Relaxed surfaces of EuInCl3 (Cmcm)

Miller indices refer to the conventional cell with roughly a = 4.2 Å, b = 13.6 Å, c = 10.5 Å. A slab's termination, or an adsorbate's site, needn't be the most stable one. Unless it was free, the lattice is the bulk crystal's, which may come from another functional.

A (011) slab (18 Cl, 6 Eu and 6 In atoms, net moment 42 μB), relaxed in r2SCAN+rVV10 with the first 10 atoms held:
30
Lattice="4.2545 0 0 0 16.8597 0 0 0 26.7568" pbc="T T F"
Cl 2.127 2.553 11.843
Cl 0 6.133 11.969
Cl 0 10.364 12.616
In 2.127 7.855 13.348
Eu 0 3.677 13.378
Eu 2.127 12.107 13.378
In 2.127 16.359 13.408
Cl 0 13.85 14.141
Cl 0 1.222 14.788
Cl 2.127 4.802 14.913
Cl 2.127 1.137 7.879
Cl 0 14.075 7.866
Cl 2.127 5.354 8.23
Eu 2.127 15.501 9.118
In 0 2.567 9.228
Eu 0 6.852 9.281
In 0 11.485 9.35
Cl 2.127 8.692 9.814
Cl 2.127 13.051 10.719
Cl 0 16.51 10.79
Cl 0 7.705 15.967
Cl 2.127 11.163 16.037
Cl 2.127 15.522 16.942
In 0 12.729 17.407
Eu 0 0.503 17.476
In 0 4.788 17.529
Eu 2.127 8.713 17.639
Cl 2.127 2.001 18.527
Cl 2.127 6.217 18.878
Cl 0 10.139 18.891

A (010) slab (12 Cl, 4 Eu and 4 In atoms, net moment 28 μB), relaxed in r2SCAN+rVV10:
20
Lattice="4.2545 0 0 0 10.5416 0 0 0 28.5219" pbc="T T F"
In 0 7.906 8.043
Cl 0 0.225 9.051
Cl 0 5.046 9.051
Cl 2.127 7.906 10.058
Eu 2.127 0.084 10.931
Eu 2.127 5.187 10.931
Cl 2.127 2.635 12.101
Cl 0 5.757 12.768
Cl 0 10.055 12.768
In 2.127 7.906 14.189
In 0 2.635 14.333
Cl 2.127 0.486 15.754
Cl 2.127 4.785 15.754
Cl 0 7.906 16.421
Eu 0 5.355 17.591
Eu 0 10.458 17.591
Cl 0 2.635 18.463
Cl 2.127 5.496 19.471
Cl 2.127 10.317 19.471
In 2.127 2.635 20.479

A (150) slab (30 Cl, 10 Eu and 10 In atoms, net moment 70 μB), relaxed in r2SCAN+rVV10:
50
Lattice="10.5416 0 0 0 12.5063 0 0 0 27.6876" pbc="T T F"
In 2.635 10.544 7.894
Cl 2.635 7.658 8.332
Cl 5.5 9.954 8.804
Cl 10.312 9.954 8.804
Eu 0.125 7.265 9.601
Eu 5.146 7.265 9.601
In 2.635 2.426 9.809
Cl 7.906 6.725 9.827
Cl 0.692 4.554 10.061
Cl 4.579 4.554 10.061
Cl 2.635 11.432 10.632
In 7.906 3.681 11.004
Cl 5.943 1.269 11.183
Cl 9.869 1.269 11.183
Eu 5.323 11.028 11.432
Eu 10.49 11.028 11.432
Cl 0.567 8.279 12.13
Cl 4.704 8.279 12.13
Cl 7.906 10.249 12.246
In 2.635 5.498 12.351
Cl 2.635 2.526 12.819
In 7.906 7.325 13.227
Cl 5.868 4.733 13.54
Cl 9.944 4.733 13.54
Eu 0 1.967 13.844
Eu 5.271 1.967 13.844
Cl 0.597 11.707 14.148
Cl 4.674 11.707 14.148
In 2.635 9.115 14.461
Cl 7.906 1.407 14.869
In 7.906 10.942 15.337
Cl 2.635 6.191 15.441
Cl 5.838 8.161 15.557
Cl 9.975 8.161 15.557
Eu 0.052 5.412 16.256
Eu 5.219 5.412 16.256
Cl 0.672 2.664 16.505
Cl 4.599 2.664 16.505
In 2.635 0.252 16.684
Cl 7.906 5.008 17.056
Cl 5.963 11.885 17.627
Cl 9.849 11.885 17.627
In 7.906 1.507 17.879
Cl 2.635 9.715 17.861
Eu 5.396 9.174 18.087
Eu 10.417 9.174 18.087
Cl 0.229 6.485 18.884
Cl 5.042 6.485 18.884
Cl 7.906 8.781 19.356
In 7.906 5.896 19.794

A (131) slab (24 Cl, 8 Eu and 8 In atoms, net moment 56 μB), relaxed in r2SCAN+rVV10 with the first 15 atoms held:
40
Lattice="9.1655 0 0 2.9623 10.975 0 0 0 26.2019" pbc="T T F"
Eu 9.444 2.514 11.039
Cl 6.644 2.92 11.414
Cl 3.079 8.12 12.405
In 4.087 4.842 12.473
Cl 10.187 4.844 12.464
Eu 9.444 7.576 12.505
In 5.636 10.311 12.537
Cl 8.701 10.308 12.546
Cl 6.644 7.032 12.606
Cl 9.282 1.257 13.596
Eu 6.482 1.664 13.972
Cl 3.682 2.07 14.348
Cl 9.282 7.271 15.338
In 1.124 3.992 15.406
Cl 7.225 3.995 15.397
Cl 4.824 1.77 7.067
Eu 3.085 3.424 8.287
Cl 9.565 3.911 8.578
Cl 4.047 5.829 9.245
In 5.661 0.262 9.398
Cl 8.883 0.245 9.451
In 7.144 6.296 9.521
Cl 6.079 8.988 9.563
Cl 9.707 7.879 9.678
Eu 3.308 8.54 9.7
Cl 3.106 2.1 10.712
Cl 3.73 6.054 15.365
Eu 6.488 6.755 15.444
Cl 5.804 9.478 15.676
In 2.731 9.833 15.806
Cl 6.251 0.533 16.624
Eu 3.446 0.982 16.889
Cl 0.682 1.256 17.224
Eu 3.459 5.765 18.113
Cl 6.25 6.207 18.22
In 7.348 3.123 18.256
In 9.105 8.021 18.304
Cl 9.857 5.327 18.432
Cl 2.749 8.455 18.458
Cl 4.176 3.079 18.591

A (120) slab (36 Cl, 12 Eu and 12 In atoms, net moment 84 μB), relaxed in r2SCAN+rVV10:
60
Lattice="10.5416 0 0 0 15.6693 0 0 0 25.9685" pbc="T T F"
Cl 0.332 8.815 7.69
Cl 4.939 8.815 7.69
Cl 2.635 12.301 7.943
In 7.906 7.791 8.392
Eu 0.117 11.381 8.718
Eu 5.153 11.381 8.718
In 2.635 15.529 8.886
Cl 7.906 10.647 9.05
Cl 2.635 5.366 9.153
Cl 7.906 4.02 9.469
In 2.635 8.333 9.524
Cl 5.856 14.016 9.634
Cl 9.956 14.016 9.634
Cl 0.816 1.838 10.189
Cl 4.454 1.838 10.189
Eu 0.08 4.552 10.156
Eu 5.191 4.552 10.156
In 7.906 0.565 10.446
Cl 5.951 7.201 10.826
Cl 9.862 7.201 10.826
Cl 0.518 10.808 11.393
Cl 4.753 10.808 11.393
Cl 2.635 14.417 11.604
In 7.906 9.862 12.138
Eu 0.046 13.454 12.374
Eu 5.225 13.454 12.374
In 2.635 1.755 12.457
Cl 7.906 12.627 12.825
Cl 0.733 4.452 12.868
Cl 4.538 4.452 12.868
Cl 6.004 0.42 13.1
Cl 9.809 0.42 13.1
Cl 2.635 7.914 13.144
In 7.906 3.117 13.511
Eu 5.316 7.087 13.595
Eu 10.496 7.087 13.595
In 2.635 10.679 13.831
Cl 7.906 6.124 14.364
Cl 5.789 9.733 14.576
Cl 10.024 9.733 14.576
Cl 0.68 13.341 15.142
Cl 4.591 13.341 15.142
In 2.635 4.307 15.523
Eu 5.351 0.32 15.813
Eu 10.462 0.32 15.813
Cl 6.087 3.034 15.779
Cl 9.725 3.034 15.779
Cl 0.585 6.525 16.335
Cl 4.686 6.525 16.335
In 7.906 12.208 16.444
Cl 2.635 0.852 16.5
Cl 7.906 15.175 16.816
Cl 2.635 9.894 16.918
In 7.906 5.012 17.083
Eu 5.388 9.16 17.25
Eu 10.424 9.16 17.25
In 2.635 12.75 17.577
Cl 7.906 8.24 18.026
Cl 5.603 11.726 18.278
Cl 10.21 11.726 18.278

A (120) slab (54 Cl, 18 Eu and 18 In atoms, net moment 126 μB), relaxed in r2SCAN+rVV10:
90
Lattice="10.5416 0 0 0 15.6693 0 0 0 31.3272" pbc="T T F"
Cl 0.284 8.604 7.749
Cl 4.987 8.604 7.749
Cl 2.635 12.096 7.985
In 7.906 7.637 8.503
In 2.635 15.473 8.642
Eu 0.134 11.178 8.796
Eu 5.137 11.178 8.796
Cl 7.906 10.435 9.187
Cl 2.635 5.483 9.431
Cl 5.807 13.88 9.409
Cl 10.006 13.88 9.409
In 2.635 8.358 9.608
Cl 0.67 1.862 9.683
Cl 4.6 1.862 9.683
In 7.906 0.67 10.275
Cl 7.906 3.817 10.266
Eu 0.103 4.536 10.338
Eu 5.168 4.536 10.338
Cl 5.935 7.213 10.961
Cl 9.877 7.213 10.961
Cl 0.434 10.846 11.537
Cl 4.836 10.846 11.537
Cl 2.635 14.559 11.485
In 2.635 1.849 12.05
In 7.906 9.824 12.224
Eu 0.021 13.611 12.169
Eu 5.25 13.611 12.169
Cl 7.906 12.741 12.753
Cl 5.914 0.604 12.899
Cl 9.898 0.604 12.899
Cl 0.428 4.33 13.082
Cl 4.843 4.33 13.082
Cl 2.635 7.797 13.125
Eu 5.299 7.102 13.742
Eu 10.513 7.102 13.742
In 7.906 3.184 13.855
In 2.635 10.681 13.939
Cl 7.906 6.192 14.387
Cl 5.795 9.681 14.84
Cl 10.017 9.681 14.84
Cl 0.603 13.242 14.947
Cl 4.668 13.242 14.947
Cl 2.635 1.09 15.145
In 2.635 4.122 15.546
Eu 0 0.251 15.664
Eu 5.271 0.251 15.664
In 7.906 12.05 15.781
Cl 7.906 15.082 16.182
Cl 5.874 2.931 16.38
Cl 9.939 2.931 16.38
Cl 0.525 6.491 16.487
Cl 4.746 6.491 16.487
Cl 2.635 9.981 16.94
In 7.906 5.491 17.389
In 2.635 12.988 17.472
Eu 0.028 9.07 17.585
Eu 5.242 9.07 17.585
Cl 7.906 8.375 18.203
Cl 5.699 11.842 18.245
Cl 10.113 11.842 18.245
Cl 0.643 15.569 18.429
Cl 4.627 15.569 18.429
Cl 2.635 3.431 18.574
In 2.635 6.348 19.103
Eu 5.292 2.561 19.158
Eu 10.521 2.561 19.158
In 7.906 14.323 19.277
Cl 7.906 1.613 19.842
Cl 5.705 5.326 19.79
Cl 10.107 5.326 19.79
Cl 0.664 8.959 20.366
Cl 4.606 8.959 20.366
Eu 5.373 11.637 20.989
Eu 10.439 11.637 20.989
Cl 2.635 12.355 21.061
In 2.635 15.503 21.052
Cl 5.941 14.31 21.644
Cl 9.871 14.31 21.644
In 7.906 7.814 21.719
Cl 0.536 2.292 21.918
Cl 4.735 2.292 21.918
Cl 7.906 10.689 21.896
Cl 2.635 5.737 22.14
Eu 5.405 4.995 22.531
Eu 10.407 4.995 22.531
In 7.906 0.699 22.686
In 2.635 8.535 22.824
Cl 7.906 4.076 23.342
Cl 5.555 7.568 23.579
Cl 10.258 7.568 23.579

A (130) slab (24 Cl, 8 Eu and 8 In atoms, net moment 56 μB), relaxed in r2SCAN+rVV10:
40
Lattice="9.1655 0 0 0 10.5416 0 0 0 26.0815" pbc="T T F"
Cl 8.79 2.635 7.57
In 5.267 2.635 7.699
Cl 3.07 0.634 8.515
Cl 3.07 4.636 8.515
Eu 0.288 0.137 8.625
Eu 0.288 5.134 8.625
Cl 6.679 5.706 8.62
Cl 6.679 10.106 8.62
Cl 1.019 7.906 8.849
In 4.008 7.906 9.281
Cl 5.57 2.635 10.612
In 2.606 2.635 10.773
Cl 9.121 0.511 11.354
Cl 9.121 4.759 11.354
Eu 6.308 5.275 11.389
Eu 6.308 10.538 11.389
Cl 3.598 5.955 11.909
Cl 3.598 9.857 11.909
Cl 7.03 7.906 12.04
In 0.937 7.906 12.243
In 9.064 2.635 13.838
Cl 2.972 2.635 14.042
Cl 6.403 0.684 14.173
Cl 6.403 4.587 14.173
Eu 3.694 0.004 14.693
Eu 3.694 5.267 14.693
Cl 0.881 5.782 14.728
Cl 0.881 10.03 14.728
In 7.396 7.906 15.308
Cl 4.431 7.906 15.47
In 5.993 2.635 16.8
Cl 8.982 2.635 17.232
Cl 3.323 0.435 17.462
Cl 3.323 4.836 17.462
Eu 0.548 5.408 17.457
Eu 0.548 10.405 17.457
Cl 6.932 5.905 17.566
Cl 6.932 9.907 17.566
In 4.735 7.906 18.383
Cl 1.212 7.906 18.512

A (152) slab (36 Cl, 12 Eu and 12 In atoms, net moment 84 μB), relaxed in r2SCAN+rVV10 with the first 20 atoms held:
60
Lattice="12.5063 0 0 -5.2698 11.4525 0 0 0 26.9633" pbc="T T F"
Cl 7.764 5.922 11.85
In 7.025 9.27 11.974
Cl 4.146 1.107 12.237
Cl -1.422 3.435 12.232
Eu 6.921 0.478 12.452
Eu -1.967 6.204 12.452
Cl -2.511 8.974 12.671
Cl 4.427 11.302 12.666
In 1.548 3.139 12.929
Cl 0.809 6.487 13.053
Cl 4.146 5.048 13.91
In 3.407 8.396 14.034
Cl 0.528 0.232 14.297
Cl 7.466 2.56 14.292
Eu 6.921 5.33 14.512
Eu -1.967 11.056 14.512
Cl 6.377 8.1 14.731
Cl 0.809 10.427 14.726
In 10.436 2.264 14.989
Cl 9.697 5.612 15.113
Cl 2.474 7.852 7.795
Cl 5.806 5.235 8.018
In 1.908 11 8.004
Cl -0.997 2.82 8.11
Cl 4.349 1.618 8.485
Eu 1.652 2.163 8.519
Cl 4.759 10.695 8.535
Eu 5.188 7.901 8.565
In 8.587 5.436 8.866
Cl 7.974 8.226 8.885
Cl -1.19 6.969 9.819
In -1.921 9.962 9.912
Cl 7.752 1.848 10.049
Cl 2.184 4.328 10.096
Eu 10.53 1.371 10.333
In 5.187 3.695 10.44
Eu 1.587 7.077 10.381
Cl 0.794 0.628 10.63
Cl 1.095 9.87 10.601
Cl 4.325 7.429 11.141
Cl 0.629 4.105 15.823
Cl 4.161 10.906 16.333
Cl 3.86 1.665 16.363
In -0.232 7.839 16.523
Eu 3.368 4.457 16.582
Eu 6.931 10.163 16.63
Cl 2.771 7.206 16.868
Cl -2.797 9.686 16.914
In 6.876 1.572 17.051
Cl 6.145 4.565 17.144
Cl 9.487 3.309 18.078
In 8.874 6.099 18.097
Cl 0.196 0.839 18.428
Eu -0.234 3.633 18.398
Eu 3.302 9.371 18.445
Cl 0.606 9.916 18.478
Cl -0.851 6.299 18.946
Cl 5.952 8.715 18.853
In 3.047 0.534 18.96
Cl 2.481 3.682 19.168

A (110) slab (18 Cl, 6 Eu and 6 In atoms, net moment 42 μB), relaxed in r2SCAN+rVV10:
30
Lattice="6.9142 0 0 0 10.5416 0 0 0 26.4738" pbc="T T F"
Cl 1.194 0.291 7.83
Cl 1.194 4.98 7.83
In 2.241 7.906 8.33
Cl 4.631 2.635 8.583
Eu 5.752 0.131 9.284
Eu 5.752 5.14 9.284
Cl 6.472 7.906 9.37
In 1.912 2.635 9.591
Cl 3.357 5.919 10.627
Cl 3.357 9.893 10.627
Cl 6.74 0.539 11.846
Cl 6.74 4.731 11.846
In 1.002 7.906 12.402
Cl 3.325 2.635 12.772
Eu 4.296 0 13.237
Eu 4.296 5.271 13.237
Cl 5.268 7.906 13.702
In 0.677 2.635 14.072
Cl 1.853 5.81 14.627
Cl 1.853 10.002 14.627
Cl 5.236 0.649 15.847
Cl 5.236 4.622 15.847
In 6.681 7.906 16.883
Cl 2.121 2.635 17.104
Eu 2.841 5.402 17.19
Eu 2.841 10.411 17.19
Cl 3.961 7.906 17.891
In 6.352 2.635 18.144
Cl 0.485 5.562 18.644
Cl 0.485 10.251 18.644

A (151) slab (30 Cl, 10 Eu and 10 In atoms, net moment 70 μB), relaxed in r2SCAN+rVV10 with the first 20 atoms held:
50
Lattice="11.3678 0 0 -3.9806 11.8559 0 0 0 26.6973" pbc="T T F"
Cl 4.147 8.452 11.288
Cl 7.846 7.34 11.511
Cl 3.754 2.446 11.738
In 4.943 5.586 12.029
In -0.741 5.533 12.108
Eu 0.111 11.487 12.069
Cl 0.448 8.673 12.4
Cl 7.724 3.779 12.627
Cl 0.055 2.668 12.849
Eu 8.979 1.273 13.163
Cl 2.555 11.734 13.477
Cl 6.254 10.622 13.7
Cl 2.162 5.728 13.927
In 3.351 8.868 14.218
Eu 2.499 2.914 14.258
In -2.333 8.815 14.298
Cl 2.837 0.099 14.589
Cl 6.132 7.061 14.816
Cl -1.537 5.95 15.039
Eu 7.387 4.555 15.352
In -1.491 10.589 7.987
Cl 7.168 9.102 8.229
Cl -0.682 7.854 8.364
Eu 8.189 6.543 8.909
Cl 5.77 5.19 9.19
Cl 9.458 4.069 9.333
Cl 1.205 10.878 9.475
In 7.013 2.608 9.816
In 0.995 2.636 9.976
Eu 1.643 8.116 9.977
Cl 1.916 5.351 10.296
Cl 9.367 0.533 10.463
Cl -2.305 11.13 10.688
Eu 6.555 9.873 10.906
Cl 4.95 3.135 15.673
Cl 8.653 2.053 15.877
Cl 0.63 8.953 15.997
In 10.879 0.108 16.513
In 5.873 0.251 16.473
Eu 0.882 6.089 16.544
Cl 1.431 3.323 16.871
Cl 4.657 10.317 17.098
Cl 8.197 9.216 17.322
Eu 5.762 7.744 17.456
Cl 3.337 6.475 17.872
Cl 6.91 5.26 18.048
In 4.024 3.611 18.444
Eu -0.64 9.471 18.375
Cl 3.951 0.238 18.807
Cl -0.257 6.846 19.015

A (153) slab (36 Cl, 12 Eu and 12 In atoms, net moment 84 μB), relaxed in r2SCAN+rVV10 with the first 25 atoms held:
60
Lattice="12.5063 0 0 -1.6516 12.4982 0 0 0 26.6236" pbc="T T F"
Cl 8.045 6.666 11.31
Cl 4.725 9.183 11.343
Cl 7.764 0.292 11.505
Eu 8.888 12.135 11.614
Cl -0.843 11.479 11.722
Cl 2.196 2.589 11.884
Cl 11.382 5.105 11.917
In 5.166 2.182 12.523
Eu 1.652 5.285 12.557
In 10.644 8.387 12.592
Cl 4.427 5.464 13.197
Cl 1.107 7.98 13.231
Cl 2.494 11.588 13.393
Eu 5.27 10.933 13.501
Cl 8.045 10.277 13.609
Cl 11.084 1.387 13.772
Cl 7.764 3.903 13.805
In 1.548 0.98 14.411
Eu 10.54 4.082 14.445
In 7.025 7.185 14.479
Cl 0.809 4.261 15.085
Cl 9.995 6.778 15.118
Cl -1.124 10.386 15.281
Eu 1.652 9.73 15.389
Cl 4.427 9.075 15.497
Cl 2.469 1.955 7.319
Cl 7.864 1.404 7.93
Eu 5.166 1.877 7.983
Cl 9.497 5.067 7.979
Cl 6.112 7.654 8.188
In -0.314 5.083 8.923
Eu 8.834 7.639 8.867
In 5.645 10.886 8.94
Cl -0.912 7.852 9.431
Cl 8.431 10.416 9.398
Eu 1.572 0.9 9.759
Cl 11.379 1.638 9.757
Cl 4.336 0.121 9.92
Cl 5.498 3.809 9.871
In 8.704 3.204 10.133
Cl 2.472 6.467 10.104
Eu 5.274 6.517 10.647
In 1.705 9.354 10.658
Cl 7.402 0.261 15.621
Cl 4.242 2.779 15.588
In 8.78 12.314 16.328
Eu 7.006 3.048 16.422
In 3.584 5.874 16.356
Cl 6.409 5.748 16.943
Cl 9.769 3.052 16.955
Eu 10.574 8.519 17.147
Cl 0.76 7.862 17.367
Cl 8.087 9.576 17.48
Cl 2.148 11.511 17.519
Cl 0.652 1.56 17.626
Eu 3.425 1.76 18.033
In 5.036 11.179 17.993
In 0.089 4.278 18.092
Cl 6.142 1.657 18.768
Cl 2.85 4.374 18.815

A (112) slab (24 Cl, 8 Eu and 8 In atoms, net moment 56 μB), relaxed in r2SCAN+rVV10:
40
Lattice="6.9142 0 0 2.6179 13.2919 0 0 0 28.0083" pbc="T T F"
Cl 5.701 0.853 7.364
Cl 7.806 5.948 7.908
In 3.575 12.606 8.246
Cl 2.288 10.052 8.609
Eu 7.058 8.328 9.138
Eu 5.063 2.188 9.618
In 2.49 4.909 9.757
Cl 4.608 7.218 10.169
Cl 5.837 10.602 10.349
Cl 6.533 0.097 10.868
Cl 2.915 1.065 10.882
Cl 6.892 3.787 10.987
Cl 8.189 7.063 11.376
In 3.331 9.747 11.499
Eu 6.968 12.287 12.31
Eu 5.742 5.948 12.504
Cl 3.351 4.512 13.036
In 1.1 1.798 13.141
Cl 4.514 12.083 13.719
Cl 4.878 8.271 13.83
Cl 5.024 1.053 14.178
Cl 8.005 10.533 14.289
In 1.888 7.526 14.868
Cl 6.551 4.812 14.973
Eu 4.159 3.375 15.505
Eu 5.551 10.328 15.698
In 9.189 12.869 16.509
Cl 1.713 2.261 16.632
Cl 3.01 5.536 17.021
Cl 6.986 8.258 17.126
Cl 3.369 9.226 17.141
Cl 6.682 12.013 17.659
Cl 5.294 2.106 17.839
In 7.411 4.415 18.251
Eu 4.838 7.136 18.391
Eu 2.844 0.996 18.87
Cl 3.318 12.564 19.4
In 2.031 10.01 19.762
Cl 2.095 3.376 20.1
Cl 4.201 8.471 20.645

A (111) slab (18 Cl, 6 Eu and 6 In atoms, net moment 42 μB), relaxed in r2SCAN+rVV10 with the first 12 atoms held:
30
Lattice="6.9142 0 0 1.3089 11.2922 0 0 0 27.0943" pbc="T T F"
Cl 6.59 5.815 11.509
Cl 3.203 3.408 11.806
Eu 5.605 8.39 12.157
Cl 6.699 2.079 12.507
Cl 4.62 10.964 12.804
Cl 3.203 7.405 13.341
Eu 4.296 2.018 14.046
In 1.121 4.846 14.032
In 1.866 10.482 14.06
Cl 6.699 7.924 14.751
Cl 5.281 4.364 15.288
Cl 1.894 1.957 15.585
Cl 0.933 7.485 7.74
Eu 6.998 9.91 8.682
Cl 4.711 1.283 8.782
Cl 1.115 3.641 8.848
Cl 4.577 9.031 9.56
In 2.26 6.213 9.763
In 2.04 1.092 10.248
Eu 5.66 3.466 10.303
Cl 1.139 9.453 11.143
Eu 4.226 6.875 15.94
Cl 5.457 0.705 16.322
Cl 3.413 9.517 16.616
Cl 1.8 5.871 17.037
Eu 3.066 0.601 17.672
In 7.446 8.302 17.781
In 6.925 3.707 18.089
Cl 5.458 6.557 18.435
Cl 2.215 2.426 19.461

A (043) slab (30 Cl, 10 Eu and 10 In atoms, net moment 70 μB), relaxed in r2SCAN+rVV10 with the first 20 atoms held:
50
Lattice="4.2545 0 0 2.1272 28.8796 0 0 0 28.9488" pbc="T T F"
Cl 2.127 20.215 12.009
In 4.254 17.627 12.376
Cl 2.127 0.402 12.533
Cl 2.127 10.857 12.856
Eu 4.254 21.832 13.012
Cl 4.254 3.928 13.167
Cl 4.254 14.382 13.49
In 4.254 26.037 13.647
Cl 2.127 23.449 14.015
Eu 4.254 1.296 14.212
Cl 4.254 8.023 14.41
In 2.127 5.435 14.778
Cl 2.127 17.09 14.934
Cl 2.127 27.545 15.258
Eu 2.127 9.64 15.413
Cl 4.254 20.615 15.568
Cl 2.127 2.19 15.892
In 2.127 13.845 16.048
Cl 4.254 11.257 16.416
Eu 4.254 17.984 16.614
Cl 2.127 24.578 7.848
Cl 4.254 28.51 8.392
In 2.127 21.931 8.922
Cl 2.127 3.707 9.338
Eu 4.254 25.876 9.279
In 4.254 0.848 9.956
Cl 4.254 12.401 10.261
Eu 4.254 5.028 10.612
Cl 4.254 23.273 10.58
Cl 2.127 16.29 10.859
Cl 2.127 26.632 11.048
In 4.254 9.589 11.267
Cl 2.127 6.755 11.423
Eu 2.127 13.629 11.714
Cl 4.254 24.722 17.016
In 2.127 21.925 17.177
Cl 4.254 4.893 17.366
Cl 4.254 15.353 17.71
Eu 2.127 26.469 17.827
Cl 2.127 8.307 17.896
Cl 2.127 19.103 18.152
In 4.254 1.813 18.48
Cl 4.254 27.777 19.094
Eu 2.127 5.675 19.162
Cl 2.127 12.398 19.269
In 4.254 9.711 19.457
Cl 2.127 3.023 20.019
Eu 4.254 14.112 20.22
Cl 4.254 6.886 20.594
Cl 2.127 15.242 21.574
